Relaxed structures: amorphous SiO2/HfO2 with an oxide layer of 75% P and 25% B

Each slab has the added oxide between SiO2 below and HfO2 above. Learned potentials melted, quenched and relaxed it. DFT then relaxed only its middle, for up to 12 steps.

A slab (B2Hf24O114P6Si24), relaxed in r2SCAN:
170
Lattice="10.5 0 0 0 10.5 0 0 0 30" pbc="T T F"
O 4.976 3.59 5.314
O 7.311 4.863 5.365
O 5.118 6.359 5.374
O 6.064 8.851 5.426
O 5.819 0.955 5.515
O 8.28 0.032 5.647
O 8.697 2.614 5.62
O 0.345 1.408 5.693
O 3.318 1.573 5.792
Si 5.746 4.946 5.83
O 3.46 8.271 6.029
Si 4.845 2.131 6.066
O 9.864 5.05 6.123
Si 5.002 7.804 6.104
Si 6.719 10.214 6.051
Si 9.296 1.217 6.196
Si 8.514 4.124 6.178
Si 1.825 1.175 6.37
O 1.703 10.051 6.376
O 1.164 7.209 6.581
Si 2.095 8.552 6.856
Si 0.31 5.913 7.155
O 5.679 4.941 7.463
O 5.481 2.404 7.576
O 1.847 2.175 7.658
O 7.958 3.794 7.674
O 5.318 7.782 7.704
O 6.62 9.999 7.688
O 9.252 0.925 7.826
O 1.253 4.799 7.888
Si 6.4 3.652 8.147
O 9.771 6.56 8.181
O 2.117 8.838 8.454
Si 1.799 3.466 8.637
Si 5.643 9.071 8.637
O 8.858 8.914 8.855
O 4.357 10.012 8.955
Si 8.879 0.032 9.139
O 3.166 3.788 9.448
Si 9.396 7.478 9.434
O 0.661 2.988 9.716
O 6.522 3.549 9.71
Si 2.969 9.504 9.652
O 10.174 0.593 10.02
O 7.607 0.349 10.108
O 6.04 8.391 10.066
O 8.284 6.595 10.197
O 2.466 0.296 10.529
O 0.124 7.735 10.474
P 10.252 2.066 10.592
O 3.081 8.199 10.554
O 8.968 2.702 10.848
Si 3.552 4.056 11.035
Si 6.547 3.596 11.315
O 2.997 5.557 11.345
O 5.048 4.162 11.58
Si 7.205 0.599 11.688
Si 5.934 8.339 11.707
Si 2.197 1.3 11.78
O 0.634 1.786 11.842
O 2.997 2.694 11.759
Si 8.117 6.243 11.775
Si 3.128 7.132 11.753
O 6.572 2.075 11.901
O 7.512 4.753 11.949
Si 0.196 7.591 12.109
O 6.126 9.919 12.111
O 7.138 7.432 12.318
O 4.596 7.59 12.336
O 9.587 6.44 12.483
O 1.731 7.333 12.581
O 8.49 0.426 12.655
O 10.267 9.006 12.737
O 2.357 0.452 13.166
Si 9.447 10.068 13.624
O 0.074 0.598 14.261
P 1.608 0.643 14.556
O 1.916 2.176 14.819
O 8.62 9.348 14.78
O 6.215 2.986 15.287
O 2.067 10.213 15.582
B 6.548 1.877 15.951
B 2.258 2.764 16.028
O 3.06 3.879 16.082
O 6.085 9.56 16.332
O 7.723 1.415 16.366
O 5.238 5.676 16.431
O 9.396 6.956 16.378
Hf 8.103 8.572 16.493
O 5.322 1.374 16.628
Hf 5.009 3.752 16.704
O 1.202 7.626 16.936
O 1.845 2.261 17.2
O 0.637 5.172 17.24
P 0.105 6.614 17.275
O 4.332 7.791 17.266
P 5.281 10.41 17.288
O 6.833 7.296 17.395
P 5.413 6.767 17.506
O 3.84 10.198 17.703
O 8.835 9.702 17.895
O 6.594 3.852 18.094
Hf 2.591 8.399 18.22
Hf 8.23 1.076 18.283
O 4.059 3.312 18.442
Hf 2.282 4.424 18.445
O 6.178 0.033 18.584
O 10.029 1.638 18.61
O 10.132 6.876 18.726
O 2.63 6.333 18.765
Hf 1.598 1.183 18.875
O 5.28 6.17 18.914
O 1.06 9.745 18.892
O 1.223 3.172 19.542
P 7.084 4.161 19.505
O 8.066 2.956 19.714
O 7.861 5.441 19.673
O 3.069 1.281 20.124
O 3.178 8.315 20.075
O 8.257 0.388 20.239
Hf 9.955 9.664 20.296
Hf 4.003 6.595 20.436
Hf 4.271 2.729 20.478
Hf 9.982 2.83 20.466
O 3.299 4.576 20.5
Hf 9.348 6.577 20.528
O 8.286 8.367 20.451
Hf 6.556 9.777 20.542
O 6 4.098 20.601
O 0.378 1.006 20.925
O 5.696 1.106 20.993
O 10.327 4.726 20.954
O 0.298 7.999 21.012
O 5.647 8.037 20.984
O 4.362 2.826 22.6
O 9.613 2.821 22.599
O 4.365 6.318 22.595
O 9.612 6.323 22.595
O 4.362 9.835 22.592
O 9.611 9.834 22.591
O 1.638 2.824 22.799
O 6.888 2.82 22.789
O 1.635 6.321 22.792
O 6.886 6.316 22.796
O 1.635 9.825 22.789
O 6.885 9.82 22.792
Hf 0.519 1.074 23.084
Hf 5.769 1.071 23.081
Hf 0.521 4.57 23.087
Hf 5.769 4.567 23.086
Hf 0.522 8.073 23.079
Hf 5.775 8.069 23.082
Hf 3.106 2.822 24.186
Hf 8.353 2.818 24.182
Hf 3.107 6.321 24.178
Hf 8.357 6.317 24.18
Hf 3.106 9.825 24.176
Hf 8.358 9.822 24.178
O 4.399 8.074 24.548
O 9.649 8.075 24.548
O 1.953 1.071 24.61
O 4.395 1.074 24.555
O 7.202 1.071 24.607
O 9.644 1.07 24.556
O 1.957 4.575 24.613
O 4.397 4.572 24.558
O 7.205 4.566 24.611
O 9.645 4.572 24.555
O 1.96 8.073 24.601
O 7.21 8.069 24.607

A slab (B2Hf24O114P6Si24), relaxed in r2SCAN:
170
Lattice="10.5 0 0 0 10.5 0 0 0 31" pbc="T T F"
O 4.485 0.013 5.308
O 4.401 7.62 5.371
O 4.502 2.638 5.855
O 2.312 8.982 5.949
Si 3.951 9.093 5.907
O 3.802 5.15 6.05
Si 5.057 1.201 6.305
O 6.688 1.162 6.47
O 2.048 3.235 6.683
Si 3.596 3.694 6.699
Si 4.222 6.594 6.652
O 0.42 6.954 7.085
Si 1.615 8.083 7.158
O 10.227 4.294 7.308
O 8.996 0.065 7.357
O 5.656 6.439 7.394
O 4.698 9.013 7.371
O 8.428 6.353 7.584
O 2.917 7.122 7.567
Si 7.608 0.792 7.786
O 4.47 0.941 7.823
Si 0.862 3.185 7.783
Si 9.959 5.845 7.824
O 0.477 1.61 7.966
O 0.916 9.347 7.959
Si 10.395 0.1 8.22
O 4.059 3.789 8.246
Si 6.963 6.134 8.286
Si 5.059 10.08 8.519
O 6.933 4.547 8.577
O 8.03 2.126 8.658
O 6.671 10.283 8.685
O 1.39 3.783 9.21
Si 7.305 3.277 9.523
O 9.893 5.961 9.478
O 7.309 7.015 9.628
O 10.149 0.017 9.83
Si 4.498 3.545 9.783
O 4.253 9.781 9.862
O 5.854 2.705 9.982
Si 8.79 6.825 10.373
O 4.686 5.014 10.506
O 3.318 2.79 10.595
O 3.617 7.367 10.551
O 1.724 9.065 10.57
Si 1.906 3.581 10.707
O 9.589 8.178 10.727
O 8.221 3.619 10.806
Si 3.307 8.923 10.845
Si 0.153 9.388 10.878
O 2.155 5.13 11.148
Si 3.546 5.921 11.21
O 0.95 2.754 11.728
O 8.33 6.054 11.727
Si 8.509 4.507 12.144
O 3.763 9.355 12.331
O 0.18 9.865 12.417
O 10.05 4.503 12.634
O 3.743 6.253 12.822
P 0.578 3.422 13.145
O 7.606 3.96 13.361
O 5.075 4.261 13.395
O 1.753 3.994 13.795
O 10.218 2.39 13.901
P 4.535 5.586 13.949
Si 0.436 9.193 13.861
Si 3.574 9.502 13.922
O 7.385 8.444 14.018
O 5.856 6.471 14.064
O 10.193 7.768 14.053
O 2.028 9.107 14.222
O 5.952 2.007 14.32
Si 6.347 3.564 14.273
O 3.868 0.464 14.489
O 4.792 8.583 14.632
P 6.188 7.88 14.752
O 10.037 10.093 14.9
O 3.814 5.473 15.24
Si 4.872 1.377 15.38
B 10.063 2.492 15.394
Hf 8.992 7.992 15.597
B 9.128 0.249 15.713
O 9.457 3.851 15.699
O 6.208 4.178 15.747
O 9.029 1.558 15.835
O 0.808 2.297 16.006
O 3.926 2.495 16.133
O 6.693 7.657 16.161
O 8.998 6.151 16.403
O 8.32 9.849 16.419
O 5.674 0.591 16.517
O 0.37 8.359 16.656
P 9.602 4.812 16.87
Hf 4.578 4.377 16.957
O 2.026 10.356 16.995
Hf 2.083 1.999 17.375
O 0.525 4.954 17.38
O 4.304 6.331 17.624
P 0.983 9.4 17.556
O 5.009 8.805 17.839
Hf 6.81 10.209 17.878
O 3.082 3.668 18.245
O 8.84 4.347 18.186
O 10.384 10.223 18.219
O 5.74 3.58 18.482
P 4.927 7.418 18.469
O 0.6 2.392 18.729
O 1.768 8.682 18.772
O 7.842 1.169 18.907
O 3.214 1.19 19.051
O 6.186 6.801 19.102
O 9.931 7.474 19.084
O 7.598 8.901 19.232
Hf 0.502 4.445 19.45
O 1.66 6.088 19.599
O 5.5 0.037 19.659
Hf 9.854 0.997 19.678
Hf 7.514 3.447 19.665
Si 0.917 7.497 19.75
Hf 3.593 9.851 19.745
Hf 4.277 2.841 19.786
O 4.091 7.717 19.782
Hf 8.241 6.999 20
O 7.229 5.203 20.484
O 9.242 2.721 20.662
O 9.799 5.455 20.704
O 4.101 4.667 20.805
O 6.173 2.507 20.86
Hf 6.946 10.027 20.95
O 1.365 3.591 21.075
O 8.885 10.251 21.111
O 0.723 0.738 21.188
Hf 5.162 6.379 21.192
O 0.939 8.168 21.209
O 6.527 8.152 21.526
O 3.438 10.064 21.617
O 3.765 2.221 21.666
O 8.981 7.54 21.835
Hf 0.118 2.355 22.337
Hf 2.814 4.077 22.414
O 3.868 7.096 22.454
Hf 10.184 9.309 22.579
Hf 10.25 5.901 22.693
Hf 5.465 2.366 22.823
O 6.268 5.944 22.821
O 6.318 0.252 22.857
O 1.773 5.622 23.002
Hf 2.677 0.531 23.237
O 9.867 3.956 23.283
Hf 7.539 7.574 23.318
O 9.825 0.788 23.379
O 1.924 2.459 23.409
O 4.558 4.083 23.511
O 1.391 9.586 23.54
O 7.346 2.662 23.575
O 0.305 7.497 23.788
Hf 2.396 7.655 23.792
O 8.481 9.253 23.936
O 8.602 5.996 24.024
O 4.393 1.274 24.061
Hf 8.115 0.912 24.495
Hf 5.2 5.796 24.534
O 3.513 9.387 24.492
Hf 5.433 9.838 24.474
O 5.998 7.867 24.644
Hf 8.239 4.039 24.709
O 3.446 6.527 25.036
O 6.585 4.797 25.508
O 8.837 2.383 25.614
O 6.672 0.22 25.665

A slab (B2Hf24O114P6Si24), relaxed in r2SCAN:
170
Lattice="10.5 0 0 0 10.5 0 0 0 30" pbc="T T F"
O 0.985 2.749 5.262
O 1.237 5.369 5.388
O 4.037 5.784 5.46
O 2.121 0.061 5.636
O 10.129 0.573 5.636
O 2.299 7.861 5.613
O 9.185 4.072 5.844
O 6.572 4.59 5.947
Si 2.515 6.272 5.936
O 8.583 8.67 5.941
Si 1.067 1.28 5.971
O 7.373 2.01 6.024
Si 0.334 4.105 5.959
O 6.233 7.219 6.007
Si 5.492 5.781 6.273
Si 7.741 3.559 6.475
Si 1.964 9.177 6.511
Si 9.562 9.841 6.549
O 6.373 9.893 6.481
Si 7.108 8.425 6.64
Si 7.122 0.737 7.039
O 0.416 9.106 7.061
O 1.441 1.63 7.54
O 8.574 0.166 7.566
O 0.587 4.054 7.56
O 2.531 6.176 7.554
O 5.068 5.57 7.834
O 2.905 9.26 7.837
O 7.752 3.458 8.131
O 3.155 3.699 8.104
O 7.347 8.009 8.199
O 6.284 1.317 8.295
Si 1.657 3.068 8.276
Si 3.575 5.255 8.388
Si 6.974 2.441 9.244
Si 2.67 9.402 9.424
O 1.481 8.352 9.579
O 1.348 2.957 9.81
Si 7.801 7.754 9.759
O 2.088 0.325 9.948
O 9.268 8.48 9.896
O 8.242 1.771 10.031
O 3.462 5.6 9.953
O 0.114 6.225 10.023
O 4.012 9.04 10.235
O 5.763 2.841 10.316
Si 0.197 7.835 10.321
O 8.092 6.235 10.4
O 6.55 8.315 10.597
Si 1.726 1.682 10.724
O 9.413 3.911 10.748
Si 9.473 5.497 10.926
Si 9.299 2.344 11.101
Si 5.114 8.488 11.305
O 0.212 1.556 11.398
O 3.131 2.153 11.389
Si 4.656 2.765 11.578
Si 3.684 5.715 11.558
O 4.582 7.04 11.851
O 0.58 8.003 11.902
O 4.415 4.323 12.025
O 2.244 5.886 12.322
O 8.586 9.689 12.357
O 8.393 2.268 12.486
O 10.035 5.731 12.472
O 5.321 9.58 12.482
O 5.216 1.748 12.727
Si 0.871 6.654 12.761
Si 4.902 0.306 13.463
P 8.67 9.699 13.804
O 3.336 10.497 13.774
P 8.857 2.183 13.94
O 10.312 2.533 14.009
O 1.007 7.15 14.307
O 8.477 0.726 14.413
O 10.055 9.349 14.419
O 7.65 8.947 14.665
B 2.446 0.186 14.797
O 7.936 3.08 14.78
O 5.689 0.286 14.894
O 2.155 1.431 15.206
Si 0.695 8.474 15.168
O 7.832 5.57 15.433
O 1.891 9.523 15.387
Hf 1.005 2.971 15.732
O 2.22 4.683 15.788
P 8.273 4.274 15.929
O 9.775 4.072 16.175
Hf 6.787 9.862 16.238
O 10.168 1.353 16.302
O 3.844 6.447 16.643
O 0.151 7.904 16.638
P 3.119 5.13 16.939
O 7.44 3.677 17.102
O 5.322 8.997 17.161
O 7.898 0.863 17.348
O 8.312 8.569 17.304
O 4.032 3.952 17.359
P 9.403 1.184 17.555
O 1.58 2.843 17.594
P 9.506 7.757 17.689
O 9.285 6.294 18.1
O 2.325 5.554 18.241
Hf 4.3 7.749 18.238
O 10.066 0.17 18.474
O 9.384 2.453 18.487
O 5.662 1.238 18.573
O 5.767 6.619 18.682
Hf 3.955 2.425 18.772
Hf 7.22 2.682 18.842
O 2.469 0.951 18.919
O 10.103 8.293 19.075
O 2.196 8.252 19.207
Hf 0.888 2.558 19.372
O 5.495 3.614 19.565
O 7.872 4.322 19.852
B 0.936 8.095 19.866
O 4.472 9.199 19.856
O 2.721 3.442 20.004
O 0.347 4.331 20.142
Hf 9.29 5.649 20.081
Hf 2.284 5.363 20.227
Hf 6.035 5.475 20.21
O 7.641 9.401 20.196
Hf 5.999 0.019 20.252
Hf 2.671 10.118 20.31
Hf 9.461 10.114 20.352
O 7.612 1.453 20.557
O 0.727 6.792 20.583
O 4.076 6.246 20.667
O 0.47 1.229 20.787
O 4.195 1.174 20.767
O 7.673 6.638 20.79
O 0.78 9.19 20.785
O 2.385 0.133 22.372
O 5.894 0.136 22.37
O 9.395 0.136 22.366
O 2.383 5.385 22.374
O 5.892 5.39 22.37
O 9.39 5.389 22.377
O 2.388 2.657 22.572
O 5.89 2.661 22.562
O 9.389 2.663 22.564
O 2.398 7.91 22.569
O 5.897 7.913 22.561
O 9.4 7.911 22.569
Hf 0.636 1.543 22.855
Hf 4.14 1.545 22.858
Hf 7.642 1.545 22.851
Hf 0.647 6.793 22.862
Hf 4.147 6.796 22.856
Hf 7.646 6.796 22.857
Hf 2.389 4.128 23.957
Hf 5.892 4.13 23.951
Hf 9.389 4.129 23.957
Hf 2.398 9.379 23.958
Hf 5.899 9.378 23.952
Hf 9.4 9.381 23.953
O 0.641 0.168 24.327
O 4.143 0.17 24.326
O 7.651 0.17 24.321
O 0.641 5.418 24.334
O 4.139 5.42 24.323
O 7.638 5.422 24.329
O 0.635 2.977 24.384
O 4.143 2.981 24.382
O 7.638 2.979 24.38
O 0.651 8.226 24.39
O 4.153 8.228 24.384
O 7.646 8.229 24.382

A slab (B2Hf24O114P6Si24), relaxed in r2SCAN:
170
Lattice="10.5 0 0 0 10.5 0 0 0 30" pbc="T T F"
O 5.09 1.649 5.282
O 2.459 2.173 5.297
O 3.092 10.142 5.264
O 7.808 2.2 5.546
O 2.63 7.328 5.571
Si 3.602 1.123 5.767
O 6.095 4.151 5.808
O 10.441 2.784 5.861
O 9.418 0.23 6.025
Si 6.279 2.517 5.998
O 2.141 4.635 5.955
O 0.182 6.115 6.017
Si 3.26 8.761 6.114
Si 1.507 3.139 6.194
Si 9.194 1.832 6.323
Si 1.749 6.162 6.347
O 4.846 8.746 6.338
O 8.343 5.433 6.454
O 9.32 8.074 6.581
Si 6.777 5.261 6.798
O 6.265 6.781 6.754
O 7.219 9.412 6.876
Si 9.443 6.507 6.953
Si 8.832 9.543 6.977
Si 6.088 8.315 7.244
O 3.617 1.126 7.398
O 6.202 2.205 7.597
O 2.619 8.9 7.592
O 1.699 2.822 7.789
O 8.988 1.961 7.948
O 1.749 6.509 7.954
O 6.53 4.688 8.298
Si 3.077 2.262 8.425
O 4.138 3.494 8.525
O 9.324 9.931 8.476
O 9.465 6.393 8.584
Si 5.746 3.326 8.675
Si 2.61 7.685 8.666
O 5.972 8.357 8.877
O 3.969 6.852 8.98
Si 9.228 0.9 9.18
O 2.957 1.548 9.852
Si 5.159 7.407 9.943
O 0.02 1.404 10.047
O 2.108 8.409 10.012
O 6.116 2.824 10.14
O 0.54 5.05 10.106
Si 9.709 6.002 10.095
O 8.053 0.729 10.3
O 6.183 6.363 10.575
O 8.472 5.187 10.756
O 10.136 7.289 10.999
O 2.559 4.042 11.234
O 4.372 8.008 11.239
Si 3.146 1.331 11.439
P 1.191 4.504 11.425
Si 2.919 8.733 11.393
Si 0.24 1.825 11.614
Si 7.125 5.561 11.595
Si 5.863 2.813 11.733
O 3.382 10.238 11.664
Si 8.044 0.768 11.923
O 0.129 3.442 11.874
O 4.399 2.179 12.04
O 1.7 1.478 12.161
O 6.279 4.324 12.208
O 9.536 1.151 12.44
O 6.953 1.836 12.415
Si 0.507 7.209 12.373
O 1.03 5.655 12.484
O 1.806 8.178 12.479
O 7.658 9.85 12.628
O 7.658 6.586 12.752
O 9.921 7.475 13.556
P 8.539 6.833 14.038
Si 7.409 9.588 14.199
O 5.811 9.756 14.508
O 7.823 8.086 14.649
O 8.675 5.702 14.931
O 8.33 0.136 15.023
P 5.173 9.579 15.945
O 4.101 0.205 15.992
O 1.094 4.112 16.002
O 4.56 8.192 16.027
O 10.221 1.174 16.185
O 5.247 4.904 16.233
P 8.928 0.392 16.462
O 2.669 1.921 16.76
O 0.65 6.52 16.759
O 7.555 3.681 16.888
O 2.912 5.714 16.871
O 6.281 9.775 16.921
P 1.494 5.206 16.978
B 3.502 0.931 17.064
P 6.367 4.549 17.168
O 7.951 1.231 17.259
Hf 0.814 2.449 17.32
O 9.035 9.603 17.252
Hf 4.569 6.698 17.507
O 6.732 5.99 17.683
B 0.205 7.147 17.905
O 3.686 0.455 18.336
O 1.191 4.536 18.359
O 5.797 3.834 18.475
O 0.77 8.25 18.479
O 1.093 0.831 18.645
O 9.759 6.5 18.639
O 3.52 8.173 18.617
O 9.821 2.72 18.73
O 6.13 8.028 18.779
Hf 7.302 9.926 18.766
O 6.125 1.133 18.879
Hf 7.642 2.63 18.851
Hf 2.253 9.665 19.1
O 4.264 5.964 19.368
Hf 7.675 6.564 19.491
O 8.24 4.477 19.596
O 8.469 8.507 19.715
O 8.486 0.845 19.838
Hf 10.375 1.211 20.225
Hf 10.237 4.712 20.195
Hf 4.765 1.063 20.296
O 3.704 2.765 20.261
Hf 4.886 4.288 20.333
Hf 4.829 8.091 20.295
Hf 10.247 7.865 20.392
O 3.543 9.811 20.621
O 1.036 6.284 20.745
O 0.787 9.769 20.695
O 6.122 9.755 20.679
O 6.309 2.809 20.778
O 0.698 2.942 20.829
O 6.191 6.36 20.837
O 9.022 6.322 20.986
O 5.029 1.067 22.433
O 10.28 1.072 22.421
O 5.025 4.562 22.435
O 10.275 4.568 22.422
O 5.026 8.058 22.435
O 10.277 8.069 22.423
O 2.309 1.067 22.617
O 7.557 1.065 22.627
O 2.305 4.571 22.619
O 7.552 4.562 22.635
O 2.307 8.069 22.619
O 7.555 8.064 22.63
Hf 1.191 2.818 22.901
Hf 6.441 2.812 22.922
Hf 1.19 6.319 22.903
Hf 6.441 6.313 22.921
Hf 1.192 9.819 22.903
Hf 6.444 9.814 22.917
Hf 3.775 1.065 24.014
Hf 9.033 1.066 24.012
Hf 3.774 4.566 24.016
Hf 9.032 4.563 24.014
Hf 3.774 8.065 24.016
Hf 9.031 8.065 24.013
O 2.628 2.818 24.43
O 5.071 2.812 24.394
O 7.885 2.812 24.447
O 10.328 2.818 24.379
O 2.628 6.319 24.435
O 5.071 6.311 24.394
O 7.886 6.316 24.443
O 10.327 6.316 24.38
O 2.627 9.817 24.438
O 5.07 9.815 24.384
O 7.884 9.816 24.443
O 10.326 9.821 24.378

A slab (B2Hf24O114P6Si24), relaxed in r2SCAN:
170
Lattice="10.5 0 0 0 10.5 0 0 0 30" pbc="T T F"
O 4.387 8.602 5.269
O 2.157 7.042 5.409
O 7.006 9.18 5.434
O 1.742 9.541 5.487
O 4.971 0.527 5.679
O 9.665 8.575 5.696
Si 2.89 8.423 5.844
Si 5.517 9.542 5.985
O 5.868 2.868 6.123
O 2.182 4.626 6.148
O 10.315 5.756 6.088
O 10.125 0.453 6.216
O 7.888 6.806 6.192
O 8.047 4.34 6.293
Si 8.16 8.385 6.267
Si 0.329 9.527 6.306
O 3.144 2.26 6.431
Si 1.388 6 6.386
Si 4.702 1.822 6.59
O 0.4 2.81 6.607
Si 8.85 5.644 6.757
Si 1.938 3.24 6.911
Si 7.188 3.207 7.015
Si 9.874 1.693 7.188
O 8.286 2.009 7.17
O 3.113 8.473 7.461
O 5.635 9.435 7.599
O 0.643 9.047 7.844
O 1.496 6.551 7.917
O 8.072 8.752 7.862
O 4.987 1.571 8.182
O 8.966 5.626 8.38
Si 1.843 8.073 8.385
O 1.97 3.516 8.496
O 6.578 3.609 8.485
O 10.328 1.296 8.673
Si 6.776 9.222 8.726
Si 5.417 2.737 9.276
O 6.291 7.992 9.639
O 7.178 10.475 9.671
O 4.106 3.515 9.87
O 2.192 7.871 9.923
Si 2.487 3.465 9.99
Si 8.93 5.496 9.978
Si 0.613 1.063 10.106
O 1.499 10.214 10.275
O 1.743 2.144 10.549
O 9.612 4.079 10.537
O 6.069 2.115 10.594
O 7.517 5.93 10.672
O 10.185 6.346 10.674
O 1.85 4.666 10.882
Si 6.621 0.683 11.036
Si 6.973 7.442 10.992
Si 1.887 8.89 11.126
O 9.983 0.97 11.239
Si 0.317 4.95 11.306
O 8.332 8.305 11.28
O 5.405 10.252 11.542
O 0.613 8.429 11.998
O 3.239 8.891 12.024
O 5.808 7.716 12.12
O 7.661 0.959 12.245
Si 9.536 8.32 12.386
Si 4.817 9.002 12.37
Si 9.207 0.681 12.606
O 0.183 4.905 12.919
O 9.268 9.687 13.193
O 9.243 7.067 13.353
O 7.078 3.977 13.593
O 10.035 1.508 13.773
O 4.9 9.531 13.918
Si 10.03 5.859 14.052
O 4.439 6.883 14.605
P 7.458 4.565 14.858
O 8.931 5.066 14.99
O 0.626 6.484 15.026
P 10.342 1.105 15.265
O 6.593 5.771 15.406
P 4.574 9.674 15.403
O 0.603 10.265 15.405
O 4.458 4.506 15.513
P 4.986 5.983 15.613
O 4.695 0.614 15.837
O 3.276 9.044 15.812
O 8.959 1.076 15.92
O 0.679 2.216 15.883
O 2.153 4.929 15.888
B 3.215 4.079 16.009
B 1.549 6.138 15.978
O 7.389 3.511 16.086
O 5.853 8.917 16.074
O 3.094 2.869 16.561
O 1.721 7.013 17.009
O 8.303 9.184 16.984
O 4.88 6.395 17.098
Hf 1.561 9.388 17.066
P 6.856 9.361 17.213
O 6.596 0.341 17.573
O 2.69 0.45 17.642
P 6.884 3.626 17.569
O 5.389 3.333 17.663
Hf 4.526 1.398 17.8
Hf 1.474 2.278 17.828
O 0.239 0.36 18.014
Hf 8.844 1.055 17.951
O 7.278 4.909 18.245
O 7.476 2.516 18.428
O 10.03 2.674 18.525
O 0.348 8.477 18.507
O 6.371 8.533 18.465
O 1.532 4.305 18.691
O 3.115 8.489 18.709
O 3.219 2.378 19.027
Hf 4.754 7.129 19.01
Hf 1.373 6.783 19.085
O 4.874 0.323 19.555
O 8.512 0.169 19.748
O 3.217 5.976 19.675
O 10.275 5.924 19.802
Hf 10.284 4.011 20.079
O 5.894 6.015 20.129
Hf 10.399 9.587 20.146
Hf 3.102 3.984 20.161
Hf 3.239 9.816 20.24
O 1.489 0.226 20.348
Hf 6.677 4.274 20.296
Hf 6.888 9.517 20.309
O 5.023 3.289 20.703
O 1.433 8.142 20.747
O 4.987 8.464 20.7
O 8.458 3.41 20.759
O 8.419 8.396 20.751
O 1.429 3.137 20.853
O 3.229 4.32 22.386
O 6.731 4.316 22.385
O 10.228 4.319 22.384
O 3.235 9.565 22.381
O 6.73 9.568 22.383
O 10.236 9.57 22.38
O 3.232 1.791 22.571
O 6.727 1.791 22.576
O 10.229 1.794 22.578
O 3.229 7.04 22.581
O 6.734 7.038 22.573
O 10.226 7.042 22.579
Hf 1.48 2.909 22.864
Hf 4.979 2.911 22.866
Hf 8.478 2.908 22.866
Hf 1.479 8.156 22.864
Hf 4.982 8.156 22.865
Hf 8.479 8.158 22.864
Hf 3.232 0.321 23.962
Hf 6.728 0.323 23.967
Hf 10.231 0.321 23.964
Hf 3.226 5.57 23.971
Hf 6.73 5.572 23.968
Hf 10.225 5.571 23.969
O 1.477 4.275 24.34
O 4.976 4.278 24.341
O 8.477 4.279 24.34
O 1.484 9.525 24.335
O 4.983 9.528 24.337
O 8.483 9.531 24.332
O 1.484 1.467 24.387
O 4.977 1.472 24.394
O 8.477 1.471 24.393
O 1.473 6.717 24.393
O 4.982 6.72 24.392
O 8.475 6.723 24.399
